Relaxed point defects in Zn3Co (P63/mmc)

Each is one defect in a periodic cell, named by the atoms that it adds and removes. Nearby atoms may have rearranged, and its site needn't be the most stable one. Unless it was free, the lattice is the bulk crystal's, which may come from another functional.

One Co vacancy (Co15Zn48, net moment 2 μB), relaxed in r2SCAN:
63
Lattice="2.6372 -4.5678 -8.5031 0 0 17.0063 -7.9116 -4.5678 -8.5031" pbc="T T T"
Zn -5.275 -7.564 -13.862
Co -2.642 -7.594 -13.922
Zn -3.928 -8.352 -11.749
Zn -5.272 -7.579 -9.561
Zn -6.563 -5.344 -9.561
Zn -3.984 -5.345 -9.558
Zn -1.29 -5.347 -9.538
Zn 1.29 -5.342 -9.542
Zn -2.637 -6.132 -7.463
Co -5.268 -6.087 -7.367
Co -0.003 -6.083 -7.356
Co 0.008 -3.04 -5.402
Zn -5.266 -7.576 -5.309
Zn -6.557 -5.341 -5.309
Zn -3.986 -5.346 -5.305
Zn -1.289 -5.342 -5.31
Zn 1.292 -5.339 -5.312
Zn -2.634 -3.013 -5.31
Zn -2.636 -6.121 -3.236
Zn -3.982 -3.789 -3.236
Zn -1.301 -3.796 -3.207
Zn 1.298 -3.79 -3.221
Co -5.273 -6.09 -3.088
Co 0.004 -3.043 -1.161
Zn -5.276 -7.59 -1.052
Co -2.671 -7.602 -1.15
Zn -6.574 -5.342 -1.052
Zn -3.975 -5.34 -1.052
Co -5.282 -3.08 -1.15
Zn -1.293 -5.349 -1.039
Zn -2.642 -3.013 -1.039
Zn -3.93 -8.356 1.037
Zn -2.639 -6.124 1.039
Zn -6.564 -3.793 1.037
Zn -3.986 -3.791 1.039
Zn -1.293 -3.792 1.032
Zn 1.296 -3.792 1.03
Zn 0.001 -1.549 1.03
Zn -6.55 -5.354 3.144
Co -5.261 -3.059 3.085
Co -0.01 -3.051 3.072
Zn -3.997 -5.353 3.156
Zn -1.292 -5.351 3.198
Zn -2.643 -3.011 3.198
Zn -2.636 -6.125 5.285
Zn -6.56 -3.793 5.257
Zn -3.985 -3.789 5.285
Zn -1.293 -3.792 5.289
Zn 1.295 -3.791 5.262
Zn 0.002 -1.55 5.262
Co -5.267 -6.086 5.359
Co -0.003 -6.082 5.401
Co -2.631 -1.529 5.401
Co 0.03 -3.028 7.348
Zn -2.639 -3.012 7.469
Zn -1.344 -0.78 7.464
Zn -3.992 -3.786 9.543
Zn -1.28 -3.784 9.542
Zn 1.292 -3.784 9.543
Zn 0.006 -1.557 9.543
Co -2.632 -1.529 9.65
Zn -1.341 -0.78 11.694
Zn 0.003 -1.549 13.785

One Zn vacancy (Co16Zn47, net moment 0.1 μB), relaxed in r2SCAN:
63
Lattice="2.6372 -4.5678 -8.5031 0 0 17.0063 -7.9116 -4.5678 -8.5031" pbc="T T T"
Zn -5.267 -7.574 -13.813
Zn -3.936 -8.361 -11.707
Zn -5.276 -7.57 -9.545
Zn -1.288 -5.367 -9.533
Zn -6.57 -5.335 -9.523
Zn -3.976 -5.336 -9.526
Zn -3.938 -8.336 -7.461
Zn -2.636 -6.112 -7.457
Co -5.275 -6.054 -7.352
Co -5.27 -3.058 -5.384
Co -0.004 -3.042 -5.408
Zn -5.279 -7.563 -5.294
Zn -1.289 -5.356 -5.294
Zn -6.569 -5.327 -5.309
Zn -3.976 -5.331 -5.309
Zn -2.643 -3.011 -5.307
Zn -2.636 -6.127 -3.201
Zn -3.979 -3.811 -3.198
Zn -1.288 -3.811 -3.21
Zn 1.292 -3.793 -3.218
Co -5.267 -6.077 -3.098
Zn 1.28 -5.34 -1.054
Co -5.273 -3.067 -1.149
Co -0.003 -3.075 -1.143
Zn -5.28 -7.587 -1.046
Zn -3.931 -5.423 -0.961
Zn -1.338 -5.424 -0.965
Zn -6.553 -5.338 -1.047
Zn -2.635 -3.064 -1.021
Zn -1.348 -0.797 -1.03
Zn -3.881 -8.161 1.024
Zn -3.978 -3.845 1.042
Zn -1.297 -3.847 1.045
Zn 1.302 -3.769 1.043
Zn 0.001 -1.543 1.049
Co -5.364 -6.056 1.141
Co -2.633 -1.543 1.16
Zn -3.948 -5.392 3.14
Zn -1.32 -5.393 3.149
Co -5.266 -3.056 3.089
Co -0.009 -3.059 3.091
Zn -6.561 -5.341 3.227
Zn 1.285 -5.342 3.235
Zn -2.632 -3.055 3.191
Zn -1.346 -0.785 3.206
Zn -2.635 -6.124 5.29
Zn -6.573 -3.794 5.283
Zn -3.981 -3.815 5.268
Zn -1.283 -3.818 5.285
Zn 1.289 -3.797 5.3
Zn -0.001 -1.566 5.286
Co -5.27 -6.084 5.416
Co -2.643 -1.538 5.397
Co -5.27 -3.091 7.314
Co -0.002 -3.041 7.355
Zn -2.629 -3.022 7.455
Zn -1.292 -3.797 9.548
Zn 1.292 -3.796 9.548
Zn -4.025 -3.594 9.526
Zn 0.001 -1.546 9.545
Co -2.543 -1.484 9.642
Zn 0 -1.566 13.81
Co -2.638 -1.554 13.933
